Relaxed structures from a DFT study of Ru at the Σ17 (530)[001] symmetric tilt grain boundary in bcc Mo

They can include metastable forms and reference structures, such as a clean host or a free molecule. Learned potentials proposed many of the starting structures, and made any amorphous part.

A slab (144 Mo and 1 Ru atoms), relaxed in r2SCAN with the first 24 atoms held:
145
Lattice="9.4523 0 0 4.7262 9.186 0 0 0 38.2" pbc="T T F"
Mo 6.023 6.921 17.161
Mo 9.173 6.921 17.161
Mo 12.324 6.921 17.161
Mo 4.504 4.785 17.497
Mo 7.655 4.785 17.497
Mo 10.805 4.785 17.497
Mo 2.467 2.535 18.453
Mo 5.617 2.535 18.453
Mo 8.768 2.535 18.453
Mo 0.922 0.34 18.576
Mo 4.073 0.34 18.576
Mo 7.224 0.34 18.576
Mo 3.309 4.919 19.626
Mo 6.46 4.919 19.626
Mo 9.611 4.919 19.626
Mo 4.865 7.111 19.786
Mo 8.016 7.111 19.786
Mo 11.166 7.111 19.786
Mo 2.136 0.156 20.697
Mo 5.287 0.156 20.697
Mo 8.438 0.156 20.697
Mo 3.657 2.296 21.05
Mo 6.808 2.296 21.05
Mo 9.958 2.296 21.05
Mo 4.354 4.056 6.493
Mo 7.505 4.055 6.493
Mo 10.656 4.055 6.493
Mo 2.774 2.098 6.913
Mo 5.925 2.098 6.913
Mo 9.075 2.098 6.913
Mo 5.923 9.105 7.472
Mo 9.074 9.105 7.472
Mo 12.224 9.105 7.472
Mo 4.346 6.976 7.935
Mo 7.496 6.976 7.935
Mo 10.647 6.976 7.935
Mo 2.773 4.776 8.416
Mo 5.923 4.776 8.416
Mo 9.074 4.776 8.416
Mo 4.349 2.584 9.037
Mo 7.5 2.584 9.037
Mo 10.651 2.584 9.037
Mo 2.77 0.431 9.54
Mo 5.921 0.431 9.54
Mo 9.072 0.431 9.54
Mo 5.923 7.446 10.056
Mo 9.073 7.446 10.056
Mo 12.224 7.446 10.056
Mo 4.351 5.3 10.604
Mo 7.502 5.3 10.604
Mo 10.652 5.3 10.604
Mo 2.771 3.142 11.171
Mo 5.922 3.142 11.171
Mo 9.073 3.142 11.171
Mo 1.195 0.973 11.715
Mo 4.346 0.973 11.715
Mo 7.497 0.973 11.715
Mo 4.346 8.008 12.23
Mo 7.497 8.008 12.23
Mo 10.648 8.008 12.23
Mo 5.926 5.855 12.777
Mo 9.077 5.855 12.777
Mo 12.227 5.855 12.777
Mo 4.348 3.684 13.32
Mo 7.499 3.684 13.32
Mo 10.65 3.684 13.319
Mo 2.766 1.528 13.872
Mo 5.916 1.528 13.872
Mo 9.067 1.528 13.872
Mo 5.919 8.547 14.403
Mo 9.07 8.547 14.403
Mo 12.22 8.547 14.403
Mo 4.373 6.405 14.927
Mo 7.523 6.405 14.928
Mo 10.674 6.405 14.928
Mo 2.802 4.207 15.453
Mo 5.953 4.207 15.453
Mo 9.103 4.207 15.453
Mo 1.131 2.083 16.062
Mo 4.282 2.083 16.062
Mo 7.433 2.083 16.062
Mo 7.426 9.074 16.516
Mo 10.577 9.074 16.516
Mo 13.727 9.074 16.516
Mo 5.074 4.441 21.68
Mo 8.224 4.441 21.683
Mo 11.375 4.441 21.682
Mo 3.504 6.641 22.145
Mo 6.655 6.639 22.145
Mo 9.806 6.639 22.147
Mo 5.166 8.765 22.748
Mo 8.317 8.763 22.743
Mo 11.467 8.762 22.742
Mo 2.01 1.772 23.276
Mo 5.162 1.774 23.282
Mo 8.314 1.773 23.276
Mo 3.561 3.918 23.798
Mo 6.714 3.919 23.8
Mo 9.863 3.916 23.799
Mo 5.135 6.079 24.332
Mo 8.286 6.081 24.333
Mo 11.435 6.082 24.333
Mo 6.717 8.238 24.884
Mo 9.868 8.234 24.883
Mo 13.018 8.239 24.885
Mo 3.569 1.222 25.419
Mo 6.717 1.219 25.418
Mo 9.869 1.228 25.431
Mo 1.99 3.378 25.969
Mo 5.139 3.38 25.981
Mo 8.29 3.378 25.969
Mo 3.563 5.533 26.494
Mo 6.712 5.535 26.497
Mo 9.864 5.523 26.494
Mo 5.139 7.692 27.026
Mo 8.289 7.694 27.037
Mo 11.44 7.693 27.036
Mo 1.998 0.674 27.596
Mo 5.144 0.661 27.582
Mo 8.286 0.675 27.597
Mo 3.573 2.82 28.129
Mo 6.707 2.818 28.13
Mo 9.865 2.826 28.171
Mo 5.136 4.999 28.676
Mo 8.285 4.975 28.675
Mo 11.442 4.974 28.674
Mo 9.867 7.124 29.163
Mo 6.72 7.155 29.186
Mo 13.015 7.155 29.184
Mo 0.414 0.119 29.717
Mo 3.57 0.147 29.772
Mo 6.712 0.145 29.772
Mo 5.141 2.353 30.235
Mo 2.018 2.327 30.33
Mo 8.259 2.331 30.337
Mo 3.558 4.456 30.732
Mo 6.724 4.457 30.732
Mo 9.866 4.499 30.805
Mo 8.311 6.646 31.3
Mo 11.426 6.641 31.295
Mo 5.147 6.717 31.31
Mo 9.871 8.568 31.731
Mo 13.037 8.689 31.748
Mo 6.709 8.688 31.753
Ru 9.87 1.598 32.078

A slab (143 Mo and 1 Ru atoms), relaxed in r2SCAN with the first 24 atoms held:
144
Lattice="9.4523 0 0 4.7262 9.186 0 0 0 38.2" pbc="T T F"
Mo 6.023 6.921 17.161
Mo 9.173 6.921 17.161
Mo 12.324 6.921 17.161
Mo 4.504 4.785 17.497
Mo 7.655 4.785 17.497
Mo 10.805 4.785 17.497
Mo 2.467 2.535 18.453
Mo 5.617 2.535 18.453
Mo 8.768 2.535 18.453
Mo 0.922 0.34 18.576
Mo 4.073 0.34 18.576
Mo 7.224 0.34 18.576
Mo 3.309 4.919 19.626
Mo 6.46 4.919 19.626
Mo 9.611 4.919 19.626
Mo 4.865 7.111 19.786
Mo 8.016 7.111 19.786
Mo 11.166 7.111 19.786
Mo 2.136 0.156 20.697
Mo 5.287 0.156 20.697
Mo 8.438 0.156 20.697
Mo 3.657 2.296 21.05
Mo 6.808 2.296 21.05
Mo 9.958 2.296 21.05
Mo 4.354 4.058 6.493
Mo 7.505 4.057 6.493
Mo 10.655 4.057 6.493
Mo 2.773 2.101 6.913
Mo 5.924 2.101 6.913
Mo 9.075 2.101 6.913
Mo 5.923 9.108 7.472
Mo 9.073 9.108 7.472
Mo 12.224 9.108 7.472
Mo 4.345 6.979 7.935
Mo 7.496 6.979 7.935
Mo 10.647 6.979 7.935
Mo 2.772 4.779 8.417
Mo 5.923 4.779 8.417
Mo 9.074 4.778 8.417
Mo 4.349 2.586 9.037
Mo 7.499 2.586 9.037
Mo 10.65 2.586 9.037
Mo 2.77 0.433 9.54
Mo 5.921 0.433 9.54
Mo 9.071 0.433 9.54
Mo 5.922 7.448 10.056
Mo 9.073 7.448 10.056
Mo 12.224 7.448 10.056
Mo 4.35 5.302 10.604
Mo 7.501 5.302 10.604
Mo 10.652 5.302 10.604
Mo 2.771 3.144 11.171
Mo 5.922 3.144 11.171
Mo 9.072 3.144 11.171
Mo 1.195 0.974 11.715
Mo 4.346 0.974 11.715
Mo 7.497 0.974 11.715
Mo 4.346 8.01 12.23
Mo 7.497 8.01 12.23
Mo 10.648 8.01 12.23
Mo 5.926 5.857 12.777
Mo 9.076 5.857 12.777
Mo 12.227 5.857 12.777
Mo 4.348 3.685 13.32
Mo 7.499 3.685 13.319
Mo 10.65 3.685 13.32
Mo 2.765 1.529 13.872
Mo 5.916 1.53 13.872
Mo 9.067 1.529 13.872
Mo 5.919 8.549 14.403
Mo 9.07 8.549 14.403
Mo 12.22 8.549 14.403
Mo 4.373 6.406 14.928
Mo 7.524 6.406 14.928
Mo 10.674 6.406 14.928
Mo 2.802 4.208 15.453
Mo 5.952 4.208 15.453
Mo 9.103 4.208 15.452
Mo 1.131 2.083 16.062
Mo 4.282 2.083 16.062
Mo 7.432 2.083 16.062
Mo 7.426 9.075 16.515
Mo 10.577 9.075 16.515
Mo 13.728 9.075 16.515
Mo 5.074 4.442 21.682
Mo 8.225 4.443 21.681
Mo 11.376 4.442 21.681
Mo 3.504 6.641 22.146
Mo 6.653 6.641 22.145
Mo 9.804 6.64 22.144
Mo 8.314 8.766 22.748
Mo 11.466 8.766 22.748
Mo 5.164 8.768 22.75
Mo 2.01 1.775 23.276
Mo 5.162 1.774 23.276
Mo 8.313 1.775 23.276
Mo 3.561 3.918 23.798
Mo 6.71 3.918 23.797
Mo 9.862 3.919 23.799
Mo 5.133 6.086 24.33
Mo 8.284 6.085 24.331
Mo 11.434 6.084 24.33
Mo 6.717 8.242 24.883
Mo 9.867 8.241 24.884
Mo 13.018 8.243 24.884
Mo 3.567 1.226 25.426
Mo 6.718 1.226 25.427
Mo 9.868 1.227 25.434
Mo 1.986 3.38 25.974
Mo 5.138 3.377 25.971
Mo 8.289 3.38 25.973
Mo 3.566 5.531 26.481
Mo 6.708 5.53 26.48
Mo 9.864 5.529 26.495
Mo 5.137 7.699 27.034
Mo 8.288 7.701 27.032
Mo 11.438 7.7 27.031
Mo 1.989 0.673 27.602
Mo 5.142 0.667 27.601
Mo 8.294 0.674 27.604
Mo 3.56 2.811 28.149
Mo 6.717 2.812 28.149
Mo 9.864 2.823 28.154
Mo 8.268 4.993 28.649
Mo 5.138 4.984 28.673
Mo 11.458 4.993 28.651
Mo 6.718 7.141 29.165
Mo 9.865 7.138 29.169
Mo 13.012 7.142 29.167
Mo 3.561 0.141 29.786
Mo 6.716 0.141 29.784
Mo 0.413 0.153 29.791
Mo 1.983 2.333 30.27
Mo 8.287 2.331 30.271
Mo 5.134 2.351 30.263
Ru 9.865 4.508 30.631
Mo 3.543 4.476 30.708
Mo 6.731 4.475 30.708
Mo 5.14 6.654 31.29
Mo 8.3 6.67 31.317
Mo 11.434 6.671 31.318
Mo 6.728 8.592 31.725
Mo 9.869 8.587 31.726
Mo 13.014 8.592 31.724

A slab (143 Mo and 1 Ru atoms), relaxed in r2SCAN with the first 24 atoms held:
144
Lattice="9.4523 0 0 4.7262 9.186 0 0 0 38.2" pbc="T T F"
Mo 6.023 6.921 17.161
Mo 9.173 6.921 17.161
Mo 12.324 6.921 17.161
Mo 4.504 4.785 17.497
Mo 7.655 4.785 17.497
Mo 10.805 4.785 17.497
Mo 2.467 2.535 18.453
Mo 5.617 2.535 18.453
Mo 8.768 2.535 18.453
Mo 0.922 0.34 18.576
Mo 4.073 0.34 18.576
Mo 7.224 0.34 18.576
Mo 3.309 4.919 19.626
Mo 6.46 4.919 19.626
Mo 9.611 4.919 19.626
Mo 4.865 7.111 19.786
Mo 8.016 7.111 19.786
Mo 11.166 7.111 19.786
Mo 2.136 0.156 20.697
Mo 5.287 0.156 20.697
Mo 8.438 0.156 20.697
Mo 3.657 2.296 21.05
Mo 6.808 2.296 21.05
Mo 9.958 2.296 21.05
Mo 4.354 4.056 6.493
Mo 7.505 4.055 6.493
Mo 10.655 4.055 6.493
Mo 2.773 2.099 6.913
Mo 5.924 2.099 6.913
Mo 9.075 2.099 6.913
Mo 5.922 9.106 7.472
Mo 9.073 9.105 7.472
Mo 12.224 9.106 7.472
Mo 4.345 6.977 7.935
Mo 7.496 6.977 7.935
Mo 10.647 6.977 7.935
Mo 2.772 4.776 8.416
Mo 5.923 4.776 8.416
Mo 9.074 4.776 8.416
Mo 4.349 2.584 9.037
Mo 7.5 2.584 9.037
Mo 10.65 2.584 9.037
Mo 2.77 0.431 9.54
Mo 5.921 0.431 9.54
Mo 9.071 0.431 9.54
Mo 5.922 7.446 10.056
Mo 9.073 7.446 10.056
Mo 12.224 7.446 10.056
Mo 4.35 5.3 10.603
Mo 7.501 5.3 10.603
Mo 10.652 5.3 10.603
Mo 2.771 3.143 11.171
Mo 5.922 3.143 11.171
Mo 9.072 3.143 11.171
Mo 1.195 0.973 11.715
Mo 4.346 0.973 11.715
Mo 7.497 0.973 11.715
Mo 4.346 8.008 12.23
Mo 7.497 8.008 12.23
Mo 10.648 8.008 12.23
Mo 5.926 5.856 12.777
Mo 9.076 5.856 12.777
Mo 12.227 5.856 12.777
Mo 4.348 3.684 13.319
Mo 7.499 3.684 13.319
Mo 10.65 3.684 13.319
Mo 2.765 1.528 13.872
Mo 5.916 1.529 13.872
Mo 9.067 1.528 13.872
Mo 5.919 8.548 14.403
Mo 9.07 8.548 14.403
Mo 12.22 8.548 14.403
Mo 4.373 6.405 14.928
Mo 7.524 6.405 14.928
Mo 10.674 6.405 14.928
Mo 2.802 4.208 15.453
Mo 5.952 4.208 15.453
Mo 9.103 4.208 15.453
Mo 1.131 2.083 16.062
Mo 4.282 2.083 16.062
Mo 7.433 2.083 16.062
Mo 7.426 9.074 16.515
Mo 10.577 9.074 16.515
Mo 13.728 9.074 16.515
Mo 5.074 4.443 21.68
Mo 8.225 4.442 21.68
Mo 11.375 4.442 21.68
Mo 3.503 6.639 22.147
Mo 6.655 6.64 22.148
Mo 9.805 6.64 22.146
Mo 5.165 8.765 22.746
Mo 8.316 8.767 22.747
Mo 11.467 8.768 22.747
Mo 2.011 1.774 23.275
Mo 5.163 1.774 23.275
Mo 8.315 1.774 23.276
Mo 3.561 3.917 23.799
Mo 6.713 3.917 23.799
Mo 9.863 3.921 23.801
Mo 5.134 6.084 24.329
Mo 8.285 6.084 24.33
Mo 11.436 6.085 24.33
Mo 6.717 8.24 24.883
Mo 9.868 8.24 24.884
Mo 13.019 8.24 24.883
Mo 3.569 1.224 25.428
Mo 6.718 1.224 25.427
Mo 9.87 1.226 25.424
Mo 1.989 3.381 25.968
Mo 5.139 3.381 25.971
Mo 8.291 3.381 25.97
Mo 3.564 5.529 26.487
Mo 6.714 5.528 26.487
Mo 9.865 5.532 26.498
Mo 5.139 7.699 27.032
Mo 8.292 7.699 27.037
Mo 11.438 7.701 27.039
Mo 1.989 0.673 27.593
Mo 5.144 0.672 27.599
Mo 8.297 0.671 27.593
Mo 3.567 2.817 28.147
Mo 6.713 2.816 28.146
Mo 9.865 2.816 28.144
Mo 5.138 4.98 28.663
Mo 8.291 4.989 28.665
Mo 11.438 4.988 28.663
Mo 6.717 7.137 29.171
Mo 13.017 7.137 29.171
Mo 9.867 7.155 29.191
Mo 0.414 0.136 29.801
Mo 3.54 0.172 29.771
Mo 6.741 0.174 29.776
Mo 5.136 2.306 30.277
Mo 8.293 2.345 30.26
Mo 1.989 2.35 30.262
Mo 3.572 4.474 30.741
Mo 6.707 4.476 30.737
Mo 9.865 4.485 30.734
Mo 5.145 6.646 31.287
Mo 8.266 6.621 31.274
Mo 11.475 6.615 31.272
Ru 9.871 8.595 31.614
Mo 6.754 8.62 31.701
Mo 12.99 8.622 31.7
